Relaxed surfaces of PClCd2 (I-42d)

Miller indices refer to the conventional cell with roughly a = 6.0 Å, c = 11.9 Å. A slab's termination, or an adsorbate's site, needn't be the most stable one. Unless it was free, the lattice is the bulk crystal's, which may come from another functional.

A (102) slab (20 Cd, 10 Cl and 10 P atoms), relaxed in r2SCAN+rVV10 with the first 8 atoms held:
40
Lattice="5.8652 0 0 0 17.1403 0 0 0 23.3361" pbc="T T F"
Cd 1.466 0.325 11.466
P 2.933 2.278 11.668
Cd 1.743 4.421 11.668
P 2.933 6.563 11.668
Cl 2.933 10.848 11.668
Cd 1.19 12.991 11.668
Cl 2.933 15.133 11.668
Cd 1.466 8.517 11.87
P 3.3 10.794 6.721
P 3.64 6.155 7.029
Cd 2.793 8.455 7.005
Cl 3.069 15.109 7.317
Cl 2.857 2.219 7.497
Cd 1.825 4.802 7.842
Cd 1.562 11.992 7.864
Cd 1.774 17.074 7.994
Cd 4.374 10.8 8.985
Cd 4.021 6.656 9.448
Cd 4.716 14.882 9.385
Cl 0.033 4.256 9.523
P 5.85 12.72 9.543
P 5.78 17.111 9.53
Cl 0.064 8.609 9.583
Cd 4.401 1.987 9.72
Cd 4.401 6.855 13.616
Cl 0.064 0.232 13.753
Cl 0.033 4.585 13.813
P 5.78 8.871 13.806
P 5.85 13.262 13.793
Cd 4.021 2.185 13.888
Cd 4.716 11.1 13.951
Cd 4.374 15.182 14.351
Cd 1.774 8.907 15.342
Cd 1.825 4.039 15.494
Cd 1.562 13.989 15.472
Cl 2.857 6.622 15.839
Cl 3.069 10.873 16.019
Cd 2.793 0.386 16.331
P 3.64 2.686 16.307
P 3.3 15.187 16.615

A (001) slab (12 Cd, 6 Cl and 6 P atoms), relaxed in r2SCAN+rVV10:
24
Lattice="5.8652 0 0 0 5.8652 0 0 0 33.1263" pbc="T T F"
P 5.745 3.155 8.349
Cd 1.458 1.378 8.427
Cl 3.191 5.66 8.915
Cd 4.501 2.018 10.188
Cd 1.272 4.017 10.263
Cl 5.837 0.041 11.808
P 2.873 2.92 11.799
Cd 1.773 1.406 13.397
Cd 4.067 4.404 13.364
Cl 5.854 2.914 14.948
P 2.937 5.836 15.007
Cd 4.399 1.194 16.563
Cd 1.466 4.624 16.563
P 5.861 5.836 18.119
Cl 2.944 2.914 18.179
Cd 1.159 1.406 19.729
Cd 4.731 4.404 19.763
Cl 2.961 0.041 21.318
P 0.06 2.92 21.328
Cd 4.297 2.018 22.938
Cd 1.661 4.017 22.863
Cl 5.607 5.66 24.212
Cd 1.475 1.378 24.699
P 3.053 3.155 24.777
